Relaxed structures from a DFT study of the gas-phase protolysis Rh(CH2CHCH2)(CO)2 + HI → RhI(CO)2 + CH3CHCH2

They can include metastable forms and fragments. Learned potentials proposed many of the starting structures.

The products' complex (5 C, 6 H, 1 I, 2 O and 1 Rh atoms, singlet), relaxed in ωB97X-D3(BJ):
15
pbc="F F F"
Rh -0.125 0.193 1.223
C 0.345 0.348 -1.937
H -0.72 0.185 -2.157
H 0.926 0.102 -2.842
C 0.826 -0.508 -0.8
H 1.879 -0.392 -0.519
C 0.13 -1.548 -0.247
H 0.626 -2.255 0.423
H -0.861 -1.823 -0.624
C -1.781 0.586 0.444
O -2.795 0.815 -0.027
C -0.451 1.285 2.736
O -0.648 1.937 3.643
I 2.14 -0.338 2.409
H 0.509 1.415 -1.726

An intermediate (5 C, 6 H, 1 I, 2 O and 1 Rh atoms, singlet), relaxed in ωB97X-D3(BJ):
15
pbc="F F F"
Rh -0.174 0.643 0.02
C 0.982 -0.802 1.224
H 1.988 -0.379 1.188
H 0.611 -1.059 2.219
C 0.429 -1.449 0.101
H -0.413 -2.133 0.256
C 0.665 -0.961 -1.208
H 0.074 -1.373 -2.03
H 1.658 -0.594 -1.482
C -0.644 1.934 -1.31
O -0.866 2.724 -2.093
C -2.073 0.039 0.478
O -3.131 -0.207 0.791
I -0.337 2.362 2.02
H 1.232 1.256 -0.172
